Relaxed point defects in CdP2 (P43212)

Each is one defect in a periodic cell, named by the atoms that it adds and removes. Nearby atoms may have rearranged, and its site needn't be the most stable one. Unless it was free, the lattice is the bulk crystal's, which may come from another functional.

One interstitial N atom (Cd32NP64, charge +2, atomic moments summing to 0.5 μB), loosely relaxed in HSE06:
97
Lattice="10.6356 0 0 0 10.6356 0 0 0 19.8375" pbc="T T T"
Cd 3.359 0.828 0.988
Cd 8.673 0.833 0.985
Cd 3.361 6.151 0.976
Cd 8.678 6.153 0.975
P 1.546 4.319 1.316
P 6.868 4.314 1.319
P 1.547 9.626 1.319
P 6.866 9.628 1.311
P 2.577 2.805 2.466
P 7.898 2.805 2.476
P 5.234 5.196 2.498
P 10.551 5.198 2.498
P 2.578 8.113 2.474
P 7.897 8.118 2.468
P 5.238 10.508 2.498
P 10.552 10.513 2.499
P 4.212 3.679 3.648
P 4.216 8.993 3.649
P 9.531 3.685 3.656
P 9.528 8.998 3.652
Cd 6.014 1.845 3.986
Cd 0.7 1.852 3.984
Cd 0.696 7.162 3.993
Cd 6.019 7.159 3.99
Cd 3.481 4.617 5.895
Cd 8.797 4.643 5.892
Cd 8.764 9.943 5.886
Cd 3.481 9.95 5.882
P 1.655 1.123 6.244
P 6.931 1.111 6.26
P 1.633 6.413 6.256
P 6.956 6.433 6.259
P 0.141 0.076 7.371
P 5.42 0.095 7.424
P 2.529 2.746 7.448
P 7.817 2.757 7.416
P 0.127 5.402 7.431
P 5.454 5.392 7.412
P 2.523 8.055 7.414
P 7.83 8.067 7.444
P 1.018 3.766 8.616
P 6.345 3.783 8.623
P 1.004 9.087 8.566
P 6.283 9.069 8.573
Cd 9.805 1.96 8.807
Cd 4.496 1.987 8.938
Cd 4.47 7.238 8.906
Cd 9.795 7.282 8.928
Cd 2.256 9.671 10.686
Cd 1.99 4.522 10.839
Cd 7.096 9.722 10.849
Cd 7.311 4.545 10.855
P 8.843 1.019 11.042
P 3.798 1.04 11.246
P 3.827 6.327 11.226
P 9.122 6.375 11.227
P 10.379 10.38 11.877
P 8.099 2.533 12.379
P 2.816 2.562 12.422
P 0.118 5.451 12.387
P 5.451 5.452 12.423
P 2.805 7.832 12.4
P 8.083 7.874 12.396
P 5.391 0.14 12.461
N 0.687 0.43 12.933
P 6.472 1.645 13.573
P 1.188 6.907 13.569
P 6.462 6.961 13.592
P 1.24 1.744 13.713
Cd 9.926 3.565 13.944
Cd 4.707 3.518 13.981
Cd 4.651 8.781 13.98
Cd 9.926 8.496 14.139
Cd 7.159 0.726 15.869
Cd 1.883 6.007 15.884
Cd 7.167 6.024 15.869
Cd 1.906 0.731 16.04
P 3.719 4.212 16.218
P 9.005 4.217 16.199
P 3.708 9.529 16.211
P 9.003 9.561 16.212
P 10.526 5.239 17.347
P 8.131 2.585 17.383
P 5.227 5.241 17.371
P 2.813 7.899 17.391
P 8.13 7.902 17.378
P 5.223 10.553 17.366
P 10.524 10.553 17.384
P 2.849 2.626 17.462
P 4.319 6.863 18.548
P 9.632 6.859 18.536
P 4.347 1.539 18.574
P 9.625 1.548 18.553
Cd 0.816 3.371 18.917
Cd 6.175 3.363 18.911
Cd 0.841 8.654 18.915
Cd 6.158 8.667 18.905

One interstitial N atom (Cd32NP64, charge +1), loosely relaxed in HSE06:
97
Lattice="10.6356 0 0 0 10.6356 0 0 0 19.8375" pbc="T T T"
Cd 3.356 0.828 0.978
Cd 8.68 0.834 0.973
Cd 3.364 6.146 0.976
Cd 8.679 6.152 0.967
P 1.545 4.315 1.312
P 6.866 4.312 1.319
P 1.543 9.624 1.319
P 6.87 9.625 1.314
P 2.576 2.803 2.467
P 7.9 2.804 2.473
P 5.234 5.193 2.504
P 10.551 5.198 2.496
P 2.578 8.114 2.474
P 7.9 8.117 2.472
P 5.236 10.511 2.493
P 10.552 10.516 2.505
P 4.216 8.998 3.649
P 4.21 3.676 3.654
P 9.53 3.688 3.658
P 9.527 9.002 3.659
Cd 6.016 1.843 3.987
Cd 0.7 1.853 3.994
Cd 0.696 7.163 3.993
Cd 6.018 7.162 3.994
Cd 3.468 4.614 5.904
Cd 8.791 4.647 5.898
Cd 8.772 9.943 5.907
Cd 3.478 9.953 5.89
P 1.647 1.123 6.259
P 6.932 1.112 6.262
P 1.626 6.418 6.256
P 6.954 6.444 6.265
P 0.141 0.075 7.4
P 5.416 0.106 7.43
P 7.818 2.762 7.419
P 0.116 5.413 7.433
P 5.445 5.399 7.407
P 2.518 8.058 7.417
P 2.515 2.751 7.461
P 7.826 8.074 7.46
P 1.004 3.779 8.623
P 6.343 3.798 8.618
P 1.03 9.097 8.601
P 6.276 9.078 8.585
Cd 9.79 1.958 8.844
Cd 4.46 7.242 8.918
Cd 9.807 7.301 8.948
Cd 4.495 2.001 8.957
Cd 2.26 9.719 10.752
Cd 1.967 4.495 10.871
Cd 7.288 4.561 10.863
Cd 7.091 9.751 10.862
P 8.777 1.085 11.085
P 3.808 6.324 11.224
P 9.119 6.374 11.229
P 3.821 1.067 11.263
P 10.317 10.41 11.777
P 2.773 2.556 12.421
P 8.035 2.616 12.42
P 0.096 5.443 12.408
P 5.433 5.466 12.43
P 2.802 7.832 12.404
P 8.085 7.885 12.393
P 5.39 0.148 12.484
N 0.777 0.273 12.811
P 6.438 1.668 13.602
P 1.185 6.903 13.569
P 6.463 6.971 13.592
P 1.212 1.651 13.682
Cd 10.008 3.443 13.921
Cd 4.646 3.517 13.958
Cd 4.647 8.784 13.989
Cd 9.953 8.536 14.103
Cd 1.933 0.734 15.934
Cd 7.17 0.726 15.868
Cd 1.887 6.006 15.881
Cd 7.188 6.007 15.853
P 3.721 4.207 16.222
P 9.03 4.199 16.165
P 3.711 9.527 16.229
P 9.026 9.565 16.204
P 10.528 5.231 17.337
P 2.85 2.6 17.445
P 8.151 2.586 17.379
P 5.236 5.236 17.366
P 2.829 7.89 17.403
P 8.145 7.901 17.363
P 5.235 10.546 17.376
P 10.557 10.557 17.366
P 9.646 1.541 18.545
P 9.637 6.853 18.53
P 4.357 1.537 18.573
P 4.339 6.853 18.557
Cd 0.836 3.367 18.899
Cd 6.187 3.356 18.899
Cd 0.845 8.656 18.902
Cd 6.179 8.66 18.898

One interstitial N atom (Cd32NP64, atomic moments summing to 0.5 μB), loosely relaxed in HSE06:
97
Lattice="10.6356 0 0 0 10.6356 0 0 0 19.8375" pbc="T T T"
Cd 8.668 6.155 0.948
Cd 3.349 0.824 0.971
Cd 8.66 0.832 0.953
Cd 3.347 6.143 0.956
P 1.526 4.316 1.307
P 6.859 4.316 1.31
P 1.531 9.624 1.298
P 6.856 9.62 1.3
P 2.559 2.801 2.455
P 7.885 2.801 2.462
P 5.221 5.193 2.489
P 10.532 5.199 2.49
P 2.563 8.115 2.456
P 7.886 8.114 2.462
P 5.226 10.501 2.488
P 10.537 10.514 2.486
P 4.191 3.682 3.641
P 4.195 8.996 3.644
P 9.508 3.692 3.652
P 9.507 9.011 3.651
Cd 5.996 1.844 3.976
Cd 0.68 1.854 3.981
Cd 0.676 7.172 3.978
Cd 6.002 7.16 3.987
Cd 3.466 4.614 5.903
Cd 8.767 4.65 5.898
Cd 3.468 9.956 5.89
Cd 8.753 9.955 5.905
P 1.631 1.128 6.234
P 6.907 1.123 6.248
P 1.617 6.416 6.221
P 6.926 6.444 6.257
P 0.122 0.087 7.377
P 5.406 0.103 7.423
P 2.511 2.747 7.44
P 7.803 2.767 7.403
P 0.109 5.415 7.403
P 5.423 5.404 7.413
P 2.514 8.05 7.384
P 7.809 8.075 7.444
P 1.013 9.084 8.544
P 0.997 3.784 8.589
P 6.323 3.788 8.607
P 6.278 9.087 8.589
Cd 9.782 1.986 8.851
Cd 4.449 7.267 8.927
Cd 9.791 7.295 8.945
Cd 4.47 1.984 8.974
Cd 2.098 9.738 10.756
Cd 1.931 4.481 10.865
Cd 7.28 4.501 10.886
Cd 7.177 9.796 10.855
P 8.913 1.07 11.056
P 3.758 6.322 11.204
P 9.073 6.367 11.219
P 3.753 1.032 11.256
P 10.419 10.382 11.928
P 5.376 0.13 12.438
P 2.72 2.545 12.409
P 8.064 2.542 12.401
P 0.061 5.444 12.39
P 5.379 5.432 12.399
P 2.747 7.831 12.378
P 8.029 7.862 12.401
N 0.647 0.258 13.199
P 6.424 1.64 13.574
P 1.14 6.905 13.561
P 6.402 6.94 13.562
P 1.233 1.691 13.808
Cd 10.009 3.445 13.912
Cd 4.608 3.48 13.924
Cd 4.607 8.786 13.939
Cd 9.961 8.66 13.992
Cd 7.169 0.704 15.833
Cd 1.882 5.991 15.847
Cd 7.172 6.015 15.817
Cd 1.965 0.759 16.006
P 3.719 4.185 16.225
P 9.014 4.207 16.154
P 3.715 9.522 16.219
P 9.032 9.547 16.181
P 10.519 5.228 17.323
P 8.134 7.898 17.345
P 8.134 2.582 17.352
P 5.232 5.237 17.351
P 2.821 7.882 17.386
P 5.234 10.543 17.371
P 10.538 10.557 17.358
P 2.867 2.616 17.507
P 9.625 1.544 18.531
P 4.33 6.849 18.545
P 9.625 6.851 18.514
P 4.388 1.539 18.594
Cd 0.806 3.369 18.892
Cd 6.202 3.368 18.882
Cd 0.833 8.656 18.875
Cd 6.175 8.651 18.878

One interstitial N atom (Cd32NP64, charge -1), loosely relaxed in HSE06:
97
Lattice="10.6356 0 0 0 10.6356 0 0 0 19.8375" pbc="T T T"
Cd 8.551 6.157 0.924
Cd 8.738 0.8 0.956
Cd 3.368 0.894 1.033
P 1.06 4.866 0.96
Cd 3.71 6.171 1.103
P 6.882 4.227 1.337
P 1.606 9.612 1.306
P 6.859 9.641 1.301
N 2.513 4.348 1.588
P 2.78 2.967 2.44
P 7.931 2.709 2.469
P 10.313 5.267 2.529
P 2.615 8.085 2.48
P 7.914 8.158 2.456
P -0.001 10.542 2.5
P 5.244 10.503 2.513
P 5.464 5.147 2.69
P 9.558 9.044 3.64
P 9.481 3.63 3.694
P 4.229 8.992 3.681
P 4.378 3.624 3.782
Cd 0.845 2.01 3.887
Cd 6.106 1.762 4.028
Cd 0.682 7.131 3.956
Cd 6.108 7.233 4.069
Cd 8.79 4.612 5.928
Cd 3.512 4.666 5.924
Cd 8.84 9.947 5.918
Cd 3.489 9.983 5.908
P 1.658 1.17 6.227
P 7 1.111 6.316
P 1.649 6.458 6.255
P 7.001 6.46 6.327
P 0.168 0.126 7.407
P 5.468 0.095 7.441
P 2.551 2.774 7.449
P 0.148 5.426 7.425
P 2.552 8.085 7.442
P 7.859 2.757 7.498
P 5.476 5.434 7.461
P 7.879 8.096 7.501
P 1.041 3.797 8.613
P 6.34 3.787 8.641
P 1.051 9.129 8.599
P 6.348 9.111 8.643
Cd 4.497 1.975 8.957
Cd 9.846 1.977 8.963
Cd 4.504 7.307 8.966
Cd 9.856 7.306 8.971
Cd 1.979 4.488 10.883
Cd 7.296 4.491 10.894
Cd 1.979 9.814 10.877
Cd 7.295 9.816 10.897
P 3.788 1.019 11.224
P 9.115 1.01 11.221
P 3.786 6.332 11.222
P 9.113 6.329 11.224
P 0.099 0.119 12.419
P 5.407 0.127 12.42
P 2.75 2.517 12.394
P 8.072 2.512 12.38
P 0.099 5.436 12.419
P 5.405 5.439 12.418
P 2.751 7.84 12.379
P 8.072 7.834 12.381
P 1.127 1.62 13.587
P 6.44 1.634 13.573
P 1.134 6.942 13.575
P 6.431 6.956 13.563
Cd 4.617 3.47 13.945
Cd 9.945 3.458 13.917
Cd 4.614 8.793 13.932
Cd 9.952 8.772 13.916
Cd 7.128 0.65 15.831
Cd 7.095 5.978 15.823
Cd 1.816 0.668 15.874
Cd 1.828 5.993 15.857
P 8.916 4.165 16.133
P 3.642 4.162 16.205
P 3.648 9.473 16.197
P 8.966 9.468 16.152
P 8.055 2.531 17.347
P 10.435 5.202 17.251
P 8.058 7.852 17.337
P 5.149 10.532 17.332
P 10.479 10.465 17.329
P 2.727 2.557 17.414
P 5.17 5.183 17.35
P 2.785 7.841 17.413
P 4.252 1.506 18.537
P 9.565 1.463 18.474
P 4.324 6.825 18.545
P 9.564 6.81 18.488
Cd 0.648 3.324 18.881
Cd 6.1 3.301 18.908
Cd 0.798 8.575 18.936
Cd 6.139 8.677 18.874

One interstitial N atom (Cd32NP64, charge -3), loosely relaxed in HSE06:
97
Lattice="10.6356 0 0 0 10.6356 0 0 0 19.8375" pbc="T T T"
N 6.096 6.292 0.458
Cd 8.439 6.085 0.746
Cd 3.07 6.05 0.907
Cd 3.321 0.829 0.998
Cd 8.694 0.827 1.005
P 7.033 3.954 1.309
P 1.528 9.564 1.29
P 6.863 9.66 1.306
P 1.396 4.217 1.357
P 5.458 5.425 1.803
P 7.926 8.123 2.399
P 10.41 5.15 2.493
P 2.533 8.064 2.477
P 5.207 10.474 2.512
P 10.582 10.487 2.5
P 2.544 2.774 2.552
P 7.872 2.579 2.694
P 4.173 3.741 3.624
P 4.214 8.91 3.638
P 9.507 8.992 3.635
P 9.507 3.635 3.746
Cd 6.018 6.958 3.772
Cd 0.683 1.824 4.011
Cd 0.637 7.097 3.968
Cd 5.748 1.848 4.085
Cd 3.404 4.517 5.85
Cd 8.736 4.621 5.935
Cd 3.464 9.9 5.872
Cd 8.745 9.942 5.864
P 6.876 6.418 6.204
P 1.619 1.09 6.287
P 6.895 1.097 6.278
P 1.59 6.396 6.272
P 0.092 0.063 7.414
P 0.087 5.387 7.45
P 5.392 5.376 7.384
P 2.478 8.038 7.446
P 7.79 8.041 7.402
P 5.409 0.057 7.451
P 2.472 2.72 7.499
P 7.787 2.725 7.466
P 0.962 3.751 8.648
P 6.289 3.782 8.618
P 0.981 9.082 8.617
P 6.312 9.06 8.617
Cd 9.762 1.937 8.937
Cd 4.463 7.246 8.919
Cd 9.753 7.283 8.93
Cd 4.464 1.958 8.955
Cd 1.964 4.485 10.877
Cd 7.25 4.5 10.876
Cd 1.96 9.813 10.865
Cd 7.259 9.783 10.884
P 3.767 1.027 11.227
P 9.076 0.999 11.208
P 3.783 6.324 11.21
P 9.061 6.348 11.212
P 0.084 0.137 12.397
P 5.394 0.13 12.408
P 2.751 2.537 12.399
P 8.051 2.521 12.354
P 5.393 5.445 12.437
P 0.073 5.458 12.376
P 2.742 7.835 12.356
P 8.049 7.839 12.413
P 1.089 1.662 13.549
P 6.426 1.644 13.552
P 1.126 6.934 13.551
P 6.417 6.95 13.608
Cd 9.921 3.501 13.902
Cd 4.588 8.802 13.949
Cd 9.981 8.784 13.922
Cd 4.607 3.486 14.012
Cd 7.179 0.7 15.814
Cd 1.831 0.782 15.832
Cd 7.11 6.015 15.929
Cd 1.885 6.159 15.901
P 3.561 9.559 16.127
P 9.045 9.551 16.149
P 9.004 4.21 16.156
P 3.711 4.281 16.259
P 5.135 10.609 17.219
P 8.145 2.553 17.326
P 10.522 5.242 17.298
P 8.16 7.935 17.342
P 10.541 10.567 17.337
P 2.79 2.629 17.379
P 2.966 7.891 17.362
P 5.27 5.189 17.488
P 4.268 1.512 18.514
P 9.615 1.525 18.523
P 9.665 6.88 18.492
Cd 0.978 8.632 18.74
Cd 6.178 8.869 18.783
Cd 6.185 3.239 18.874
Cd 0.797 3.363 18.875
P 4.945 6.71 19.154

One interstitial N atom (Cd32NP64, charge +3), loosely relaxed in HSE06:
97
Lattice="10.6356 0 0 0 10.6356 0 0 0 19.8375" pbc="T T T"
Cd 3.369 0.831 0.994
Cd 8.67 0.829 0.991
Cd 3.365 6.149 0.98
Cd 8.685 6.149 0.977
P 1.555 4.316 1.322
P 6.873 4.314 1.321
P 1.557 9.632 1.319
P 6.869 9.626 1.315
P 2.581 2.8 2.472
P 7.899 2.8 2.474
P 5.237 5.193 2.499
P 10.555 5.192 2.498
P 2.577 8.113 2.475
P 7.9 8.11 2.468
P 5.241 10.5 2.502
P 10.551 10.5 2.495
P 4.216 3.678 3.652
P 9.531 3.681 3.654
P 4.216 8.985 3.653
P 9.527 8.99 3.655
Cd 0.695 1.847 3.975
Cd 6.016 1.843 3.98
Cd 0.695 7.154 3.993
Cd 6.021 7.155 3.985
Cd 3.479 4.614 5.892
Cd 8.806 4.641 5.886
Cd 3.472 9.94 5.875
Cd 8.759 9.936 5.877
P 1.65 1.117 6.231
P 6.929 1.105 6.257
P 1.63 6.404 6.261
P 6.96 6.424 6.257
P 0.14 0.068 7.359
P 5.42 0.079 7.414
P 2.527 2.735 7.437
P 7.815 2.748 7.413
P 0.136 5.389 7.446
P 5.464 5.387 7.419
P 2.516 8.05 7.417
P 7.826 8.062 7.438
P 1.015 3.736 8.618
P 6.336 3.756 8.62
P 0.988 9.079 8.561
P 6.28 9.059 8.572
Cd 9.803 1.943 8.789
Cd 4.484 1.966 8.915
Cd 4.466 7.234 8.901
Cd 9.785 7.276 8.92
Cd 2.269 9.643 10.653
Cd 1.995 4.545 10.818
Cd 7.312 4.553 10.835
Cd 7.084 9.706 10.846
P 8.851 1.007 11.027
P 3.78 1.036 11.236
P 3.833 6.326 11.234
P 9.118 6.38 11.221
P 10.4 10.384 11.901
P 8.112 2.509 12.357
P 2.837 2.57 12.436
P 0.126 5.47 12.377
P 5.465 5.452 12.419
P 2.809 7.836 12.399
P 8.086 7.874 12.4
P 5.38 0.145 12.453
N 0.615 0.527 12.946
P 6.484 1.64 13.56
P 1.194 6.913 13.575
P 6.464 6.963 13.596
P 1.246 1.788 13.703
Cd 9.868 3.647 13.944
Cd 4.751 3.535 14.002
Cd 4.654 8.781 13.976
Cd 9.918 8.471 14.167
Cd 7.161 0.734 15.872
Cd 1.888 6.014 15.89
Cd 7.165 6.034 15.88
Cd 1.898 0.719 16.096
P 3.722 4.217 16.215
P 9.003 4.225 16.215
P 3.719 9.533 16.2
P 8.997 9.563 16.214
P 8.126 2.59 17.388
P 5.226 5.246 17.374
P 10.531 5.246 17.353
P 2.821 7.91 17.388
P 8.13 7.906 17.385
P 5.226 10.559 17.362
P 10.507 10.556 17.394
P 2.849 2.639 17.462
P 9.638 6.867 18.54
P 4.346 1.545 18.568
P 9.619 1.557 18.561
P 4.32 6.87 18.552
Cd 0.814 3.372 18.93
Cd 6.171 3.37 18.921
Cd 0.848 8.659 18.921
Cd 6.158 8.667 18.913

One interstitial N atom (Cd32NP64, charge -2, atomic moments summing to 0.5 μB), loosely relaxed in HSE06:
97
Lattice="10.6356 0 0 0 10.6356 0 0 0 19.8375" pbc="T T T"
N 5.879 6.192 0.595
Cd 8.446 6.073 0.811
Cd 2.919 6.163 0.844
Cd 3.318 0.779 0.939
Cd 8.698 0.799 0.968
P 7.057 3.962 1.347
P 1.383 4.222 1.33
P 1.516 9.551 1.283
P 6.846 9.653 1.286
P 5.472 5.334 2.022
P 7.905 8.126 2.396
P 2.57 2.777 2.457
P 10.431 5.156 2.512
P 2.523 8.085 2.51
P 5.201 10.487 2.494
P 10.578 10.49 2.486
P 7.938 2.566 2.682
P 4.189 3.749 3.524
P 4.214 8.939 3.642
P 9.499 8.999 3.626
P 9.552 3.624 3.755
Cd 6.032 7.055 3.853
Cd 0.735 1.813 3.993
Cd 5.824 1.853 4.044
Cd 0.624 7.12 3.995
Cd 3.443 4.589 5.797
Cd 8.766 4.619 5.943
Cd 3.486 9.903 5.893
Cd 8.756 9.957 5.869
P 6.917 6.427 6.216
P 1.649 1.092 6.263
P 6.902 1.114 6.273
P 1.606 6.417 6.265
P 0.114 0.081 7.398
P 2.514 2.748 7.433
P 0.112 5.398 7.445
P 5.408 5.392 7.371
P 2.496 8.049 7.448
P 7.815 8.057 7.41
P 5.421 0.071 7.453
P 7.801 2.736 7.465
P 1.01 3.761 8.617
P 6.298 3.795 8.607
P 0.996 9.099 8.607
P 6.327 9.071 8.614
Cd 9.795 1.953 8.936
Cd 4.477 7.255 8.928
Cd 9.777 7.292 8.941
Cd 4.466 1.977 8.953
Cd 1.971 4.485 10.875
Cd 7.253 4.503 10.876
Cd 1.961 9.818 10.871
Cd 7.267 9.791 10.888
P 3.767 1.036 11.222
P 9.085 1.006 11.201
P 3.786 6.325 11.209
P 9.067 6.349 11.212
P 0.084 0.139 12.4
P 5.394 0.135 12.402
P 2.751 2.541 12.403
P 8.052 2.523 12.351
P 5.395 5.444 12.435
P 0.077 5.453 12.375
P 2.742 7.835 12.353
P 8.05 7.839 12.412
P 6.427 1.646 13.55
P 1.088 1.666 13.552
P 1.127 6.933 13.55
P 6.414 6.953 13.604
Cd 9.915 3.503 13.903
Cd 4.586 8.805 13.939
Cd 9.975 8.781 13.922
Cd 4.611 3.491 14.011
Cd 7.163 0.687 15.811
Cd 1.824 0.765 15.823
Cd 7.087 6.014 15.927
Cd 1.872 6.151 15.903
P 3.554 9.545 16.125
P 8.976 4.204 16.159
P 9.022 9.532 16.156
P 3.703 4.271 16.272
P 5.133 10.572 17.226
P 8.127 2.543 17.333
P 10.492 5.24 17.3
P 10.527 10.551 17.329
P 2.793 2.605 17.378
P 2.962 7.879 17.37
P 8.129 7.922 17.356
P 5.253 5.173 17.511
P 4.28 1.497 18.508
P 9.613 1.516 18.514
P 9.623 6.86 18.515
Cd 0.949 8.615 18.723
Cd 0.787 3.353 18.838
Cd 6.128 8.799 18.791
Cd 6.187 3.233 18.897
P 4.853 6.646 19.191
